Relaxed structures from a DFT study of N2O adsorbed on Cu(111)

They can include metastable forms and reference structures, such as a clean host or a free molecule. Learned potentials proposed many of the starting structures, and made any amorphous part.

A slab (Cu64N2O), relaxed in rev-vdW-DF2 with the first 32 atoms held:
67
Lattice="10.2041 0 0 -5.102 8.837 0 0 0 22.5" pbc="T T F"
Cu 1.276 0.736 6
Cu 3.826 0.736 6
Cu 6.378 0.736 6
Cu 8.929 0.736 6
Cu 0 2.946 6
Cu 2.551 2.946 6
Cu 5.102 2.946 6
Cu 7.653 2.946 6
Cu -1.276 5.155 6
Cu 1.275 5.155 6
Cu 3.826 5.155 6
Cu 6.378 5.155 6
Cu -2.551 7.364 6
Cu 0 7.364 6
Cu 2.551 7.364 6
Cu 5.102 7.364 6
Cu 0 0 8.083
Cu 2.551 0 8.083
Cu 5.102 0 8.083
Cu 7.653 0 8.083
Cu -1.276 2.209 8.083
Cu 1.275 2.209 8.083
Cu 3.826 2.209 8.083
Cu 6.378 2.209 8.083
Cu -2.551 4.418 8.083
Cu 0 4.418 8.083
Cu 2.551 4.418 8.083
Cu 5.102 4.418 8.083
Cu -3.827 6.628 8.083
Cu -1.276 6.628 8.083
Cu 1.276 6.628 8.083
Cu 3.826 6.628 8.083
Cu -0.028 1.489 10.142
Cu 2.529 1.494 10.142
Cu 5.065 1.485 10.139
Cu 7.613 1.483 10.132
Cu -1.304 3.697 10.142
Cu 6.347 3.691 10.134
Cu -2.573 5.923 10.147
Cu -0.02 5.913 10.142
Cu 5.064 5.902 10.149
Cu 1.236 8.114 10.142
Cu 3.794 8.12 10.131
Cu 1.25 3.702 10.15
Cu 3.796 3.719 10.185
Cu 2.546 5.897 10.185
Cu -3.836 8.115 10.151
Cu -1.338 8.101 10.207
Cu 6.362 5.102 12.126
Cu 5.019 7.447 12.134
Cu 1.247 0.803 12.182
Cu 3.785 0.76 12.215
Cu 6.335 0.754 12.206
Cu 8.88 0.774 12.186
Cu 5.065 2.931 12.203
Cu 7.625 2.947 12.185
Cu -0.034 2.968 12.212
Cu 2.513 2.969 12.212
Cu -1.27 5.157 12.179
Cu 1.243 5.174 12.209
Cu -0.038 7.38 12.218
Cu 2.487 7.404 12.201
Cu 3.786 5.169 12.386
Cu -2.563 7.404 12.417
N 6.194 6.552 13.518
O 4.421 5.539 14.381
N 5.521 6.181 14.518

A slab (Cu64N2O), relaxed in rev-vdW-DF2 with the first 32 atoms held:
67
Lattice="10.2041 0 0 -5.102 8.837 0 0 0 22.5" pbc="T T F"
Cu 1.276 0.736 6
Cu 3.826 0.736 6
Cu 6.378 0.736 6
Cu 8.929 0.736 6
Cu 0 2.946 6
Cu 2.551 2.946 6
Cu 5.102 2.946 6
Cu 7.653 2.946 6
Cu -1.276 5.155 6
Cu 1.275 5.155 6
Cu 3.826 5.155 6
Cu 6.378 5.155 6
Cu -2.551 7.364 6
Cu 0 7.364 6
Cu 2.551 7.364 6
Cu 5.102 7.364 6
Cu 0 0 8.083
Cu 2.551 0 8.083
Cu 5.102 0 8.083
Cu 7.653 0 8.083
Cu -1.276 2.209 8.083
Cu 1.275 2.209 8.083
Cu 3.826 2.209 8.083
Cu 6.378 2.209 8.083
Cu -2.551 4.418 8.083
Cu 0 4.418 8.083
Cu 2.551 4.418 8.083
Cu 5.102 4.418 8.083
Cu -3.827 6.628 8.083
Cu -1.276 6.628 8.083
Cu 1.276 6.628 8.083
Cu 3.826 6.628 8.083
Cu -0.033 1.491 10.149
Cu 2.518 1.492 10.15
Cu 5.068 1.492 10.148
Cu 7.62 1.492 10.149
Cu -1.309 3.702 10.148
Cu 1.243 3.701 10.149
Cu 3.793 3.701 10.15
Cu 6.344 3.701 10.149
Cu -0.033 5.91 10.149
Cu 2.518 5.91 10.15
Cu 5.069 5.91 10.149
Cu -1.308 8.12 10.15
Cu 1.242 8.119 10.148
Cu 3.793 8.119 10.149
Cu -2.584 5.91 10.15
Cu -3.86 8.12 10.15
Cu 1.236 0.76 12.21
Cu 3.787 0.759 12.21
Cu 6.337 0.759 12.204
Cu 8.89 0.758 12.207
Cu -0.04 2.969 12.206
Cu 2.51 2.969 12.21
Cu 5.061 2.968 12.209
Cu 7.612 2.97 12.206
Cu -1.315 5.178 12.21
Cu 1.235 5.177 12.21
Cu 3.786 5.178 12.21
Cu 6.337 5.179 12.209
Cu -2.59 7.387 12.21
Cu -0.039 7.387 12.21
Cu 2.51 7.387 12.21
Cu 5.062 7.386 12.209
O 8.813 0.928 15.509
N 8.157 1.92 15.526
N 7.531 2.868 15.512

A slab (Cu64N2O), relaxed in rev-vdW-DF2 with the first 32 atoms held:
67
Lattice="10.2041 0 0 -5.102 8.837 0 0 0 22.5" pbc="T T F"
Cu 1.276 0.736 6
Cu 3.826 0.736 6
Cu 6.378 0.736 6
Cu 8.929 0.736 6
Cu 0 2.946 6
Cu 2.551 2.946 6
Cu 5.102 2.946 6
Cu 7.653 2.946 6
Cu -1.276 5.155 6
Cu 1.275 5.155 6
Cu 3.826 5.155 6
Cu 6.378 5.155 6
Cu -2.551 7.364 6
Cu 0 7.364 6
Cu 2.551 7.364 6
Cu 5.102 7.364 6
Cu 0 0 8.083
Cu 2.551 0 8.083
Cu 5.102 0 8.083
Cu 7.653 0 8.083
Cu -1.276 2.209 8.083
Cu 1.275 2.209 8.083
Cu 3.826 2.209 8.083
Cu 6.378 2.209 8.083
Cu -2.551 4.418 8.083
Cu 0 4.418 8.083
Cu 2.551 4.418 8.083
Cu 5.102 4.418 8.083
Cu -3.827 6.628 8.083
Cu -1.276 6.628 8.083
Cu 1.276 6.628 8.083
Cu 3.826 6.628 8.083
Cu -0.032 1.49 10.147
Cu 2.524 1.488 10.136
Cu 5.07 1.493 10.144
Cu 7.62 1.491 10.144
Cu -1.309 3.701 10.146
Cu 1.244 3.701 10.147
Cu 6.342 3.703 10.143
Cu -2.586 5.911 10.141
Cu -0.032 5.911 10.145
Cu -1.309 8.118 10.144
Cu 1.246 8.118 10.142
Cu 3.794 3.708 10.158
Cu 2.526 5.901 10.157
Cu 5.055 5.92 10.191
Cu -3.869 8.114 10.165
Cu 3.808 8.116 10.161
Cu 1.25 0.783 12.191
Cu 3.793 0.756 12.203
Cu 6.34 0.757 12.204
Cu 8.883 0.78 12.195
Cu 2.498 2.945 12.193
Cu 5.073 2.949 12.198
Cu -0.044 2.971 12.21
Cu 7.614 2.97 12.205
Cu -1.314 5.177 12.206
Cu 1.217 5.172 12.198
Cu 6.354 5.17 12.183
Cu -2.566 7.387 12.197
Cu -0.035 7.387 12.203
Cu 2.502 7.394 12.177
Cu 3.76 5.126 12.264
Cu 5.087 7.425 12.308
N 4.953 7.239 14.323
O 3.819 5.253 14.392
N 4.41 6.293 14.78

A slab (Cu64N2O), relaxed in rev-vdW-DF2 with the first 32 atoms held:
67
Lattice="10.2041 0 0 -5.102 8.837 0 0 0 22.5" pbc="T T F"
Cu 1.276 0.736 6
Cu 3.826 0.736 6
Cu 6.378 0.736 6
Cu 8.929 0.736 6
Cu 0 2.946 6
Cu 2.551 2.946 6
Cu 5.102 2.946 6
Cu 7.653 2.946 6
Cu -1.276 5.155 6
Cu 1.275 5.155 6
Cu 3.826 5.155 6
Cu 6.378 5.155 6
Cu -2.551 7.364 6
Cu 0 7.364 6
Cu 2.551 7.364 6
Cu 5.102 7.364 6
Cu 0 0 8.083
Cu 2.551 0 8.083
Cu 5.102 0 8.083
Cu 7.653 0 8.083
Cu -1.276 2.209 8.083
Cu 1.275 2.209 8.083
Cu 3.826 2.209 8.083
Cu 6.378 2.209 8.083
Cu -2.551 4.418 8.083
Cu 0 4.418 8.083
Cu 2.551 4.418 8.083
Cu 5.102 4.418 8.083
Cu -3.827 6.628 8.083
Cu -1.276 6.628 8.083
Cu 1.276 6.628 8.083
Cu 3.826 6.628 8.083
Cu -0.032 1.492 10.148
Cu 2.518 1.492 10.15
Cu 5.069 1.491 10.149
Cu 7.62 1.492 10.149
Cu -1.308 3.702 10.15
Cu 1.243 3.701 10.15
Cu 3.793 3.701 10.148
Cu 6.345 3.702 10.149
Cu -0.033 5.91 10.149
Cu 2.518 5.91 10.15
Cu 5.069 5.91 10.149
Cu -3.86 8.12 10.15
Cu 1.242 8.118 10.149
Cu 3.794 8.118 10.148
Cu -2.584 5.91 10.15
Cu -1.309 8.12 10.15
Cu 1.235 0.759 12.21
Cu 3.786 0.76 12.21
Cu 6.337 0.758 12.206
Cu 8.889 0.759 12.204
Cu -0.039 2.968 12.209
Cu 2.512 2.969 12.21
Cu 5.062 2.969 12.206
Cu 7.614 2.97 12.206
Cu -1.315 5.179 12.209
Cu 1.236 5.178 12.21
Cu 3.787 5.177 12.21
Cu 6.337 5.178 12.21
Cu -2.591 7.388 12.21
Cu -0.04 7.386 12.209
Cu 2.512 7.387 12.21
Cu 5.062 7.387 12.21
O 6.468 0.876 15.511
N 7.094 1.888 15.523
N 7.691 2.854 15.502

A slab (Cu64N2O), relaxed in rev-vdW-DF2 with the first 32 atoms held:
67
Lattice="10.2041 0 0 -5.102 8.837 0 0 0 22.5" pbc="T T F"
Cu 1.276 0.736 6
Cu 3.826 0.736 6
Cu 6.378 0.736 6
Cu 8.929 0.736 6
Cu 0 2.946 6
Cu 2.551 2.946 6
Cu 5.102 2.946 6
Cu 7.653 2.946 6
Cu -1.276 5.155 6
Cu 1.275 5.155 6
Cu 3.826 5.155 6
Cu 6.378 5.155 6
Cu -2.551 7.364 6
Cu 0 7.364 6
Cu 2.551 7.364 6
Cu 5.102 7.364 6
Cu 0 0 8.083
Cu 2.551 0 8.083
Cu 5.102 0 8.083
Cu 7.653 0 8.083
Cu -1.276 2.209 8.083
Cu 1.275 2.209 8.083
Cu 3.826 2.209 8.083
Cu 6.378 2.209 8.083
Cu -2.551 4.418 8.083
Cu 0 4.418 8.083
Cu 2.551 4.418 8.083
Cu 5.102 4.418 8.083
Cu -3.827 6.628 8.083
Cu -1.276 6.628 8.083
Cu 1.276 6.628 8.083
Cu 3.826 6.628 8.083
Cu 2.526 1.495 10.136
Cu 5.082 1.487 10.135
Cu -1.308 3.703 10.147
Cu 1.244 3.699 10.147
Cu 3.803 3.695 10.133
Cu 6.355 3.692 10.135
Cu -0.03 5.908 10.149
Cu 2.52 5.909 10.147
Cu 5.07 5.902 10.136
Cu -3.846 8.111 10.127
Cu 1.241 8.117 10.147
Cu -0.042 1.483 10.164
Cu 7.65 1.474 10.185
Cu -2.586 5.936 10.192
Cu -1.332 8.108 10.192
Cu 3.797 8.131 10.164
Cu 1.286 0.801 12.137
Cu 5.051 7.322 12.138
Cu 3.831 0.782 12.186
Cu 6.339 0.752 12.211
Cu -0.038 2.986 12.195
Cu 2.522 2.984 12.189
Cu 5.07 2.963 12.202
Cu 7.619 2.971 12.211
Cu 6.34 5.127 12.186
Cu -1.308 5.178 12.219
Cu 1.238 5.176 12.217
Cu 3.778 5.16 12.189
Cu -0.037 7.38 12.219
Cu 2.496 7.376 12.195
Cu 8.875 0.767 12.379
Cu -2.574 7.377 12.408
N -4.032 8.219 13.58
O 9.473 0.423 14.374
N -4.733 8.624 14.537
